Relaxed surfaces of Ga14Ti16Al4Li4Rb (P4/mmm)

Miller indices refer to the conventional cell with roughly a = 4.0 Å, c = 42.3 Å. A slab's termination, or an adsorbate's site, needn't be the most stable one. Unless it was free, the lattice is the bulk crystal's, which may come from another functional.

A (001) slab (8 Al, 28 Ga, 8 Li, 2 Rb and 32 Ti atoms), relaxed in r2SCAN+rVV10:
78
Lattice="5.6002 0 0 0 5.6002 0 0 0 58.1313" pbc="T T F"
Rb 0 0 8.153
Li 1.413 1.413 11.439
Li 4.187 1.413 11.439
Li 1.413 4.187 11.439
Li 4.187 4.187 11.439
Ga 0 0 13.223
Ga 2.8 0 13.233
Ga 0 2.8 13.233
Ga 2.8 2.8 13.236
Ti 1.399 1.399 15.198
Ti 4.201 1.399 15.198
Ti 1.399 4.201 15.198
Ti 4.201 4.201 15.198
Ga 0 0 17.145
Ga 2.8 0 17.145
Ga 0 2.8 17.145
Ga 2.8 2.8 17.145
Ti 1.4 1.4 19.097
Ti 4.2 1.4 19.097
Ti 1.4 4.2 19.097
Ti 4.2 4.2 19.097
Al 0 0 21.14
Al 2.8 0 21.14
Al 0 2.8 21.14
Al 2.8 2.8 21.14
Ti 1.4 1.4 23.182
Ti 4.2 1.4 23.182
Ti 1.4 4.2 23.182
Ti 4.2 4.2 23.182
Ga 0 0 25.141
Ga 2.8 0 25.141
Ga 0 2.8 25.141
Ga 2.8 2.8 25.141
Ti 1.4 1.4 27.103
Ti 4.2 1.4 27.103
Ti 1.4 4.2 27.103
Ti 4.2 4.2 27.103
Ga 0 0 29.066
Ga 2.8 0 29.066
Ga 0 2.8 29.066
Ga 2.8 2.8 29.066
Ti 1.4 1.4 31.028
Ti 4.2 1.4 31.028
Ti 1.4 4.2 31.028
Ti 4.2 4.2 31.028
Ga 0 0 32.99
Ga 2.8 0 32.99
Ga 0 2.8 32.99
Ga 2.8 2.8 32.99
Ti 1.4 1.4 34.95
Ti 4.2 1.4 34.95
Ti 1.4 4.2 34.95
Ti 4.2 4.2 34.95
Al 0 0 36.992
Al 2.8 0 36.992
Al 0 2.8 36.992
Al 2.8 2.8 36.992
Ti 1.4 1.4 39.035
Ti 4.2 1.4 39.035
Ti 1.4 4.2 39.035
Ti 4.2 4.2 39.035
Ga 0 0 40.987
Ga 2.8 0 40.986
Ga 0 2.8 40.986
Ga 2.8 2.8 40.987
Ti 1.401 1.401 42.933
Ti 4.199 1.401 42.933
Ti 1.401 4.199 42.933
Ti 4.199 4.199 42.933
Ga 0 0 44.895
Ga 2.8 0 44.898
Ga 0 2.8 44.898
Ga 2.8 2.8 44.908
Li 1.387 1.387 46.693
Li 4.213 1.387 46.693
Li 1.387 4.213 46.693
Li 4.213 4.213 46.693
Rb 2.8 2.8 49.978

A (101) slab (12 Al, 42 Ga, 12 Li, 3 Rb and 48 Ti atoms), relaxed in r2SCAN+rVV10 with the first 49 atoms held:
117
Lattice="3.9599 0 0 0 42.4166 0 0 0 29.0471" pbc="T T F"
Ti 1.98 5.117 12.116
Ti 0 27.685 12.243
Al 0 7.149 12.306
Ga 1.98 29.629 12.425
Ti 1.98 9.181 12.497
Ti 0 31.572 12.608
Ga 0 11.125 12.679
Al 1.98 33.604 12.798
Ti 1.98 13.068 12.861
Ga 0 15.021 13.044
Ti 0 35.636 12.989
Li 1.98 16.807 13.212
Ga 1.98 37.586 13.172
Ti 0 39.537 13.355
Rb 0 20.284 13.538
Ga 1.98 41.492 13.538
Ti 0 1.032 13.721
Ga 1.98 2.982 13.904
Li 1.98 23.761 13.864
Ga 0 25.547 14.031
Ti 0 4.932 14.087
Ti 1.98 27.5 14.215
Al 1.98 6.965 14.278
Ga 0 29.443 14.397
Ti 0 8.996 14.468
Ti 1.98 31.387 14.579
Ga 1.98 10.94 14.65
Ti 0 12.883 14.833
Al 0 33.419 14.77
Ga 1.98 14.826 15.015
Ti 1.98 35.452 14.96
Ga 0 37.401 15.143
Li 0 16.623 15.183
Ti 1.98 39.352 15.326
Ga 0 41.308 15.509
Ti 1.98 0.847 15.693
Li 0 23.576 15.835
Ga 0 2.797 15.876
Ga 1.98 25.372 16.004
Ti 1.98 4.747 16.058
Al 0 6.779 16.249
Ti 0 27.315 16.186
Ti 1.98 8.811 16.439
Ga 1.98 29.259 16.368
Ga 0 10.756 16.622
Ti 0 31.202 16.55
Al 1.98 33.234 16.741
Ti 1.98 12.698 16.804
Ti 0 35.267 16.931
Li 0 24.898 7.401
Ga 1.98 26.451 8.05
Ti 0 28.266 8.298
Ga 1.98 30.127 8.418
Ti 0 31.981 8.679
Al 1.98 34.003 8.876
Rb 0 20.819 9.009
Ti 0 36.038 9.07
Ga 1.98 37.974 9.2
Ti 0 39.918 9.429
Ga 1.98 41.866 9.569
Li 1.98 24.251 9.702
Ti 0 1.389 9.791
Ga 1.98 3.347 9.924
Ga 0 26.034 9.944
Ti 0 5.286 10.162
Ti 1.98 27.969 10.287
Al 1.98 7.331 10.364
Ga 0 29.877 10.442
Ti 0 9.377 10.548
Ga 1.98 11.282 10.654
Ti 1.98 31.786 10.667
Li 0 16.738 10.848
Al 0 33.814 10.787
Ti 0 13.181 10.914
Ga 1.98 15.032 11.037
Ti 1.98 35.827 11.042
Ga 0 37.786 11.158
Ti 1.98 39.724 11.413
Ga 0 41.683 11.522
Ti 1.98 1.213 11.777
Li 0 23.993 11.794
Ga 0 3.167 11.883
Ga 1.98 25.747 11.985
Ga 0 14.63 17.058
Li 1.98 16.366 17.24
Ga 1.98 37.216 17.164
Ti 0 39.17 17.27
Ga 1.98 41.116 17.524
Ti 0 0.659 17.634
Ga 1.98 2.597 17.889
Ti 0 4.552 18.004
Ga 0 25.357 18.01
Rb 0 19.952 18.081
Ti 1.98 27.206 18.135
Li 1.98 23.714 18.218
Al 1.98 6.567 18.259
Ti 0 8.595 18.378
Ga 0 29.103 18.394
Ti 1.98 31.008 18.5
Ga 1.98 10.498 18.602
Al 0 33.053 18.683
Ti 0 12.404 18.769
Ti 1.98 35.097 18.887
Ga 1.98 14.342 19.126
Ga 0 37.037 19.123
Ti 1.98 38.993 19.256
Li 0 16.101 19.35
Ga 0 40.934 19.477
Ti 1.98 0.464 19.618
Ga 0 2.408 19.848
Ti 1.98 4.343 19.976
Al 0 6.376 20.17
Ti 1.98 8.393 20.368
Ga 0 10.237 20.633
Ti 1.98 12.08 20.764
Ga 0 13.907 20.995
Li 1.98 15.406 21.695

A (100) slab (12 Al, 42 Ga, 12 Li, 3 Rb and 48 Ti atoms), relaxed in r2SCAN+rVV10 with the first 39 atoms held:
117
Lattice="3.9599 0 0 0 42.2313 0 0 0 25.7998" pbc="T T F"
Ga 1.98 0 11.91
Ti 0 1.964 11.91
Ga 1.98 3.924 11.91
Ti 0 5.882 11.91
Al 1.98 7.923 11.91
Ti 0 9.964 11.91
Ga 1.98 11.916 11.91
Ti 0 13.868 11.91
Ga 1.98 15.819 11.91
Li 0 17.624 11.91
Li 0 24.608 11.91
Ga 1.98 26.412 11.91
Ti 0 28.364 11.91
Ga 1.98 30.316 11.91
Ti 0 32.267 11.91
Al 1.98 34.308 11.91
Ti 0 36.35 11.91
Ga 1.98 38.308 11.91
Ti 0 40.267 11.91
Ga 0 0 13.89
Ti 1.98 1.964 13.89
Ga 0 3.924 13.89
Ti 1.98 5.882 13.89
Al 0 7.923 13.89
Ti 1.98 9.964 13.89
Ga 0 11.917 13.89
Ti 1.98 13.868 13.89
Ga 0 15.829 13.89
Li 1.98 17.624 13.89
Rb 0 21.116 13.89
Li 1.98 24.608 13.89
Ga 0 26.402 13.89
Ti 1.98 28.364 13.89
Ga 0 30.314 13.89
Ti 1.98 32.267 13.89
Al 0 34.308 13.89
Ti 1.98 36.35 13.89
Ga 0 38.308 13.89
Ti 1.98 40.267 13.89
Li 0 17.121 7.391
Li 0 25.111 7.391
Ga 1.98 0 7.924
Ga 1.98 3.909 7.919
Ga 1.98 11.819 7.891
Ga 1.98 15.535 7.896
Ga 1.98 26.697 7.896
Ga 1.98 30.412 7.891
Ga 1.98 38.322 7.919
Ti 0 1.952 7.966
Ti 0 5.849 7.971
Al 1.98 7.899 7.97
Ti 0 9.938 7.967
Ti 0 13.696 7.958
Ti 0 28.536 7.958
Ti 0 32.293 7.967
Al 1.98 34.333 7.97
Ti 0 36.382 7.971
Ti 0 40.279 7.966
Rb 0 21.116 9.166
Ga 0 15.763 9.819
Li 1.98 17.551 9.783
Li 1.98 24.681 9.783
Ga 0 26.468 9.819
Ga 0 0 9.887
Ga 0 3.913 9.887
Al 0 7.905 9.886
Ga 0 11.864 9.918
Ga 0 30.367 9.918
Al 0 34.326 9.886
Ga 0 38.318 9.887
Ti 1.98 1.96 9.959
Ti 1.98 5.873 9.953
Ti 1.98 9.937 9.959
Ti 1.98 13.795 9.957
Ti 1.98 28.436 9.957
Ti 1.98 32.294 9.959
Ti 1.98 36.358 9.953
Ti 1.98 40.271 9.959
Ti 0 1.96 15.841
Ti 0 5.873 15.847
Ti 0 9.939 15.841
Ti 0 13.794 15.843
Ti 0 28.437 15.843
Ti 0 32.292 15.841
Ti 0 36.358 15.847
Ti 0 40.271 15.841
Ga 1.98 0 15.913
Ga 1.98 3.914 15.913
Al 1.98 7.905 15.914
Ga 1.98 11.865 15.883
Ga 1.98 30.366 15.883
Al 1.98 34.326 15.914
Ga 1.98 38.318 15.913
Ga 1.98 15.764 15.972
Ga 1.98 26.468 15.972
Li 0 17.595 16.054
Li 0 24.637 16.054
Ti 1.98 1.952 17.835
Ti 1.98 5.85 17.829
Al 0 7.899 17.83
Ti 1.98 9.94 17.833
Ti 1.98 13.706 17.837
Ti 1.98 28.525 17.837
Ti 1.98 32.292 17.833
Al 0 34.332 17.83
Ti 1.98 36.382 17.829
Ti 1.98 40.279 17.835
Ga 0 0 17.876
Ga 0 3.909 17.881
Ga 0 11.822 17.909
Ga 0 15.538 17.909
Ga 0 26.694 17.909
Ga 0 30.41 17.909
Ga 0 38.322 17.881
Rb 0 21.116 18.345
Li 1.98 17.143 18.387
Li 1.98 25.089 18.387

A (102) slab (12 Al, 42 Ga, 12 Li, 3 Rb and 48 Ti atoms), relaxed in r2SCAN+rVV10 with the first 76 atoms held:
117
Lattice="3.9599 0 0 0 42.9675 0 0 0 32.127" pbc="T T F"
Ga 1.98 24.864 12.175
Ti 0 3.956 12.283
Ga 0 36.921 12.421
Ti 0 26.783 12.534
Al 1.98 5.963 12.659
Ti 1.98 38.847 12.782
Ga 1.98 28.701 12.894
Ti 0 7.968 13.035
Rb 0 19.294 13.144
Ga 0 40.778 13.144
Ti 0 30.62 13.254
Ga 1.98 9.887 13.395
Ti 1.98 42.709 13.507
Al 1.98 32.625 13.63
Ti 0 11.805 13.755
Li 1.98 22.726 13.788
Ga 0 1.667 13.868
Ti 0 34.632 14.006
Ga 1.98 13.724 14.114
Ga 0 24.49 14.119
Ti 1.98 3.591 14.229
Li 0 15.497 14.447
Ga 1.98 36.557 14.367
Ti 1.98 26.418 14.48
Al 0 5.598 14.605
Ti 0 38.482 14.728
Ga 0 28.335 14.84
Ti 1.98 7.604 14.981
Ga 1.98 40.413 15.09
Ti 1.98 30.255 15.2
Ga 0 9.523 15.341
Ti 0 42.344 15.453
Al 0 32.261 15.576
Ti 1.98 11.441 15.701
Li 0 22.361 15.734
Ga 1.98 1.302 15.814
Ti 1.98 34.267 15.952
Ga 0 13.368 16.062
Ga 1.98 24.135 16.067
Ti 0 3.226 16.175
Ga 0 36.192 16.313
Li 1.98 15.132 16.393
Ti 0 26.053 16.426
Al 1.98 5.233 16.551
Ti 1.98 38.117 16.674
Ga 1.98 27.971 16.786
Ti 0 7.239 16.927
Rb 0 18.564 17.036
Ga 0 40.048 17.036
Ti 0 29.89 17.146
Ga 1.98 9.157 17.287
Ti 1.98 41.979 17.399
Al 1.98 31.895 17.522
Ti 0 11.076 17.647
Li 1.98 21.996 17.68
Ga 0 0.937 17.76
Ti 0 33.902 17.898
Ga 1.98 12.994 18.006
Ga 0 23.76 18.011
Ti 1.98 2.861 18.121
Li 0 14.767 18.339
Ga 1.98 35.827 18.259
Ti 1.98 25.688 18.372
Al 0 4.868 18.497
Ti 0 37.752 18.62
Ga 0 27.605 18.732
Ti 1.98 6.874 18.873
Ga 1.98 39.683 18.983
Ti 1.98 29.525 19.092
Ga 0 8.793 19.233
Ti 0 41.614 19.345
Al 0 31.531 19.468
Ti 1.98 10.711 19.593
Ga 1.98 0.572 19.706
Ti 1.98 33.537 19.844
Ga 0 12.639 19.954
Li 0 24.578 7.396
Ga 1.98 25.947 8.28
Ti 0 27.76 8.655
Ga 1.98 29.58 8.947
Ti 0 31.391 9.381
Li 1.98 23.608 9.725
Al 1.98 33.384 9.766
Ga 0 25.339 10.073
Ti 0 35.394 10.15
Ga 1.98 37.3 10.45
Ti 1.98 27.257 10.613
Ga 0 29.135 10.949
Ti 0 39.217 10.855
Ga 1.98 41.148 11.173
Ti 1.98 31.007 11.342
Ti 0 0.097 11.576
Al 0 33.019 11.648
Li 0 23.181 11.779
Ga 1.98 2.039 11.89
Ti 1.98 35.001 12.09
Ti 0 2.496 20.039
Ga 0 35.454 20.237
Li 1.98 14.33 20.354
Al 1.98 4.475 20.481
Ti 1.98 37.396 20.551
Ti 0 6.48 20.784
Ga 0 39.313 20.954
Ga 1.98 8.364 21.182
Ti 1.98 41.245 21.271
Ti 0 10.258 21.51
Rb 0 17.578 21.569
Ga 0 0.194 21.676
Ti 1.98 2.099 21.978
Ga 1.98 12.143 22.033
Al 0 4.11 22.365
Li 0 13.856 22.405
Ti 1.98 6.107 22.746
Ga 0 7.926 23.171
Ti 1.98 9.758 23.472
Ga 0 11.551 23.867
Li 1.98 13.012 24.664

A (102) slab (12 Al, 42 Ga, 12 Li, 3 Rb and 48 Ti atoms), relaxed in r2SCAN+rVV10 with the first 76 atoms held:
117
Lattice="3.9599 0 0 0 42.9675 0 0 0 32.127" pbc="T T F"
Ga 1.98 24.864 12.175
Ti 0 3.956 12.283
Ga 0 36.921 12.421
Ti 0 26.783 12.534
Al 1.98 5.963 12.659
Ti 1.98 38.847 12.782
Ga 1.98 28.701 12.894
Ti 0 7.968 13.035
Rb 0 19.294 13.144
Ga 0 40.778 13.144
Ti 0 30.62 13.254
Ga 1.98 9.887 13.395
Ti 1.98 42.709 13.507
Al 1.98 32.625 13.63
Ti 0 11.805 13.755
Li 1.98 22.726 13.788
Ga 0 1.667 13.868
Ti 0 34.632 14.006
Ga 1.98 13.724 14.114
Ga 0 24.49 14.119
Ti 1.98 3.591 14.229
Li 0 15.497 14.447
Ga 1.98 36.557 14.367
Ti 1.98 26.418 14.48
Al 0 5.598 14.605
Ti 0 38.482 14.728
Ga 0 28.335 14.84
Ti 1.98 7.604 14.981
Ga 1.98 40.413 15.09
Ti 1.98 30.255 15.2
Ga 0 9.523 15.341
Ti 0 42.344 15.453
Al 0 32.261 15.576
Ti 1.98 11.441 15.701
Li 0 22.361 15.734
Ga 1.98 1.302 15.814
Ti 1.98 34.267 15.952
Ga 0 13.368 16.062
Ga 1.98 24.135 16.067
Ti 0 3.226 16.175
Ga 0 36.192 16.313
Li 1.98 15.132 16.393
Ti 0 26.053 16.426
Al 1.98 5.233 16.551
Ti 1.98 38.117 16.674
Ga 1.98 27.971 16.786
Ti 0 7.239 16.927
Rb 0 18.564 17.036
Ga 0 40.048 17.036
Ti 0 29.89 17.146
Ga 1.98 9.157 17.287
Ti 1.98 41.979 17.399
Al 1.98 31.895 17.522
Ti 0 11.076 17.647
Li 1.98 21.996 17.68
Ga 0 0.937 17.76
Ti 0 33.902 17.898
Ga 1.98 12.994 18.006
Ga 0 23.76 18.011
Ti 1.98 2.861 18.121
Li 0 14.767 18.339
Ga 1.98 35.827 18.259
Ti 1.98 25.688 18.372
Al 0 4.868 18.497
Ti 0 37.752 18.62
Ga 0 27.605 18.732
Ti 1.98 6.874 18.873
Ga 1.98 39.683 18.983
Ti 1.98 29.525 19.092
Ga 0 8.793 19.233
Ti 0 41.614 19.345
Al 0 31.531 19.468
Ti 1.98 10.711 19.593
Ga 1.98 0.572 19.706
Ti 1.98 33.537 19.844
Ga 0 12.639 19.954
Li 0 24.5 7.446
Ga 1.98 25.946 8.254
Rb 0 20.619 8.465
Ti 0 27.719 8.664
Ga 1.98 29.559 8.955
Ti 0 31.381 9.381
Li 1.98 23.638 9.73
Al 1.98 33.381 9.762
Ga 0 25.345 10.104
Ti 0 35.393 10.149
Ga 1.98 37.299 10.45
Ti 1.98 27.237 10.624
Ga 0 29.125 10.945
Ti 0 39.216 10.856
Ga 1.98 41.148 11.173
Ti 1.98 31.008 11.342
Ti 0 0.097 11.576
Al 0 33.017 11.646
Li 0 23.132 11.758
Ga 1.98 2.039 11.89
Ti 1.98 34.997 12.088
Ti 0 2.489 20.036
Ga 0 35.454 20.237
Li 1.98 14.299 20.357
Al 1.98 4.475 20.478
Ti 1.98 37.396 20.551
Ti 0 6.491 20.785
Ga 0 39.312 20.954
Ga 1.98 8.358 21.176
Ti 1.98 41.244 21.272
Ti 0 10.232 21.515
Ga 0 0.193 21.678
Ti 1.98 2.099 21.976
Ga 1.98 12.147 22.057
Al 0 4.11 22.359
Li 0 13.844 22.423
Ti 1.98 6.104 22.744
Ga 0 7.91 23.182
Ti 1.98 9.727 23.476
Ga 0 11.526 23.86
Li 1.98 12.897 24.743

A (101) slab (12 Al, 42 Ga, 12 Li, 3 Rb and 48 Ti atoms), relaxed in r2SCAN+rVV10 with the first 42 atoms held:
117
Lattice="3.9599 0 0 0 42.4166 0 0 0 27.5852" pbc="T T F"
Ti 1.98 1.216 11.75
Ga 0 3.167 11.933
Li 0 23.946 11.893
Ti 1.98 5.117 12.116
Ga 1.98 25.742 12.061
Ti 0 27.685 12.243
Al 0 7.149 12.306
Ga 1.98 29.629 12.425
Ti 1.98 9.181 12.497
Ti 0 31.572 12.608
Ga 0 11.125 12.679
Al 1.98 33.604 12.798
Ti 1.98 13.068 12.861
Ga 0 15.021 13.044
Ti 0 35.636 12.989
Li 1.98 16.807 13.212
Ga 1.98 37.586 13.172
Ti 0 39.537 13.355
Rb 0 20.284 13.538
Ga 1.98 41.492 13.538
Ti 0 1.032 13.721
Ga 1.98 2.982 13.904
Li 1.98 23.761 13.864
Ga 0 25.547 14.031
Ti 0 4.932 14.087
Ti 1.98 27.5 14.215
Al 1.98 6.965 14.278
Ga 0 29.443 14.397
Ti 0 8.996 14.468
Ti 1.98 31.387 14.579
Ga 1.98 10.94 14.65
Ti 0 12.883 14.833
Al 0 33.419 14.77
Ga 1.98 14.826 15.015
Ti 1.98 35.452 14.96
Ga 0 37.401 15.143
Li 0 16.623 15.183
Ti 1.98 39.352 15.326
Ga 0 41.308 15.509
Ti 1.98 0.847 15.693
Li 0 23.576 15.835
Ga 0 2.797 15.876
Li 0 24.859 7.445
Ga 0 3.586 8.094
Ga 1.98 26.4 8.092
Ti 1.98 5.498 8.222
Ti 0 28.226 8.325
Al 0 7.518 8.41
Ga 1.98 30.1 8.43
Ti 1.98 9.526 8.577
Ga 0 11.408 8.664
Li 1.98 16.738 8.679
Ti 0 31.965 8.683
Ti 1.98 13.274 8.913
Al 1.98 33.994 8.877
Ga 0 15.101 9.013
Rb 0 20.685 8.954
Ti 0 36.033 9.07
Ga 1.98 37.965 9.203
Ti 0 39.907 9.43
Ga 1.98 41.826 9.565
Ti 0 1.338 9.688
Li 1.98 24.212 9.782
Ga 1.98 3.297 9.912
Ga 0 25.994 9.985
Ti 0 5.281 10.177
Al 1.98 7.336 10.312
Ti 1.98 27.941 10.304
Ga 0 29.866 10.447
Ti 0 9.363 10.565
Ga 1.98 11.268 10.692
Ti 1.98 31.779 10.667
Al 0 33.809 10.785
Ti 0 13.177 10.91
Ga 1.98 15.152 10.964
Li 0 16.981 11.047
Ti 1.98 35.824 11.042
Ga 0 37.781 11.16
Ti 1.98 39.721 11.416
Ga 0 41.684 11.521
Ti 1.98 4.713 16.06
Ga 1.98 25.403 16.085
Ti 0 27.386 16.16
Al 0 6.745 16.297
Ti 1.98 8.784 16.412
Ga 1.98 29.301 16.39
Ti 0 31.225 16.526
Ga 0 10.7 16.629
Ti 1.98 12.628 16.771
Al 1.98 33.246 16.789
Ti 0 35.278 16.912
Ga 0 14.576 17.093
Ga 1.98 37.227 17.161
Li 1.98 16.355 17.293
Ti 0 39.186 17.268
Ga 1.98 41.118 17.473
Ti 0 0.679 17.631
Ga 1.98 2.623 17.964
Ti 0 4.509 18.039
Ga 0 25.417 18.012
Rb 0 19.881 18.087
Ti 1.98 27.262 18.143
Al 1.98 6.568 18.205
Li 1.98 23.758 18.277
Ti 0 8.599 18.395
Ga 0 29.144 18.403
Ti 1.98 31.035 18.507
Ga 1.98 10.466 18.644
Ti 0 12.342 18.75
Al 0 33.072 18.695
Ti 1.98 35.118 18.886
Ga 1.98 14.168 18.984
Ga 0 37.053 19.119
Ti 1.98 39.015 19.246
Ti 1.98 0.396 19.494
Ga 0 40.961 19.493
Li 0 15.711 19.627

A (112) slab (16 Al, 56 Ga, 16 Li, 4 Rb and 64 Ti atoms), relaxed in r2SCAN+rVV10 with the first 58 atoms held:
156
Lattice="5.6002 0 0 0 42.601 0 0 0 26.8904" pbc="T T F"
Ti 1.4 8.957 11.577
Ti 4.2 8.957 11.577
Rb 0 20.196 11.655
Ti 1.4 31.435 11.733
Ti 4.2 31.435 11.733
Ga 0 41.497 11.655
Ga 2.8 41.497 11.655
Ti 1.4 12.827 12.09
Ti 4.2 12.827 12.09
Ga 0 2.785 12.17
Ga 2.8 2.785 12.17
Ga 0 25.437 12.35
Ti 1.4 35.482 12.269
Ti 4.2 35.482 12.269
Ga 2.8 25.446 12.351
Li 1.4 16.551 12.583
Li 4.2 16.551 12.583
Al 0 6.75 12.696
Al 2.8 6.75 12.696
Ti 1.4 39.365 12.784
Ti 4.2 39.365 12.784
Ga 0 29.315 12.864
Ga 2.8 29.316 12.864
Ga 0 10.708 13.221
Ga 2.8 10.709 13.221
Ti 1.4 0.659 13.301
Ti 4.2 0.659 13.301
Al 0 33.274 13.389
Al 2.8 33.274 13.389
Li 1.4 23.474 13.502
Li 4.2 23.474 13.502
Ga 0 14.578 13.734
Ga 2.8 14.588 13.735
Ti 1.4 4.542 13.816
Ti 4.2 4.542 13.816
Ga 0 37.239 13.915
Ga 2.8 37.239 13.915
Ti 1.4 27.197 13.995
Ti 4.2 27.197 13.995
Ti 1.4 8.589 14.352
Ti 4.2 8.589 14.352
Rb 2.8 19.828 14.43
Ga 0 41.129 14.43
Ga 2.8 41.129 14.43
Ti 1.4 31.067 14.508
Ti 4.2 31.067 14.508
Ga 0 2.417 14.946
Ga 2.8 2.417 14.946
Ti 1.4 12.459 14.866
Ti 4.2 12.459 14.866
Ti 1.4 35.114 15.045
Ti 4.2 35.114 15.045
Ga 0 25.078 15.127
Ga 2.8 25.069 15.125
Li 1.4 16.182 15.359
Li 4.2 16.182 15.359
Al 0 6.382 15.472
Al 2.8 6.382 15.472
Rb 2.8 17.685 6.201
Li 1.4 25.14 7.589
Li 4.2 25.14 7.589
Ga 2.8 14.948 8.135
Ga 0 15.023 8.077
Ga 0 37.901 8.444
Ga 2.8 37.901 8.444
Ti 1.4 5.235 8.466
Ti 4.2 5.235 8.466
Ti 1.401 28.037 8.583
Ti 4.2 28.037 8.583
Ti 1.4 9.282 8.941
Ti 4.2 9.282 8.941
Ga 0 41.825 8.975
Ga 2.8 41.824 8.974
Ti 1.4 31.793 9.084
Ti 4.2 31.793 9.084
Ga 0 3.114 9.36
Ga 2.8 3.114 9.36
Ti 1.389 13.115 9.356
Ti 4.211 13.115 9.356
Ti 1.4 35.903 9.532
Ti 4.2 35.903 9.532
Ga 0 25.935 9.555
Ga 2.8 25.938 9.553
Li 1.398 16.763 9.675
Li 4.202 16.763 9.675
Al 0 7.117 9.939
Al 2.8 7.117 9.939
Ti 1.4 39.731 9.973
Ti 4.2 39.731 9.973
Ga 0 29.731 10.087
Ga 2.8 29.731 10.087
Ga 0 11.053 10.414
Ga 2.8 11.057 10.409
Ti 1.4 1.003 10.459
Ti 4.2 1.003 10.459
Li 1.409 23.931 10.612
Li 4.191 23.931 10.612
Al 0 33.656 10.578
Al 2.8 33.656 10.578
Ga 0 14.929 10.926
Ga 2.8 14.919 10.932
Ti 1.4 4.924 11.082
Ti 4.2 4.924 11.082
Ga 0 37.614 11.156
Ga 2.8 37.614 11.156
Ti 1.399 27.599 11.258
Ti 4.201 27.599 11.258
Ti 1.4 38.992 15.53
Ti 4.2 38.992 15.53
Ga 0 28.976 15.63
Ga 2.8 28.979 15.628
Ti 1.4 0.286 16.021
Ti 4.2 0.286 16.021
Ga 0 10.313 15.973
Ga 2.8 10.313 15.973
Al 0 32.906 16.159
Al 2.8 32.906 16.159
Li 1.4 23.176 16.375
Li 4.2 23.176 16.375
Ga 0 14.141 16.52
Ga 2.8 14.143 16.52
Ti 1.4 4.196 16.639
Ti 4.2 4.196 16.639
Ti 1.41 26.938 16.803
Ti 4.19 26.938 16.803
Ga 0 36.857 16.755
Ga 2.8 36.857 16.755
Ti 1.4 8.198 17.154
Ti 4.2 8.198 17.154
Ga 0 40.754 17.199
Ga 2.8 40.754 17.199
Ti 1.4 30.712 17.33
Ti 4.2 30.712 17.33
Ti 1.4 12.002 17.598
Ti 4.2 12.002 17.598
Ga 0 2.096 17.763
Ga 2.8 2.096 17.763
Ga 0 24.957 17.847
Ti 1.4 34.712 17.767
Ti 4.2 34.712 17.767
Ga 2.8 24.872 17.925
Al 0 6.031 18.168
Al 2.8 6.031 18.168
Ti 1.4 38.67 18.17
Ti 4.2 38.67 18.17
Ga 0 28.656 18.35
Ga 2.8 28.651 18.356
Li 1.4 14.92 18.478
Li 4.2 14.92 18.478
Ti 1.4 42.563 18.628
Ti 4.2 42.563 18.628
Ga 0 9.993 18.684
Ga 2.8 9.993 18.685
Al 0 32.613 18.862
Al 2.8 32.612 18.863
Rb 0 22.368 19.906
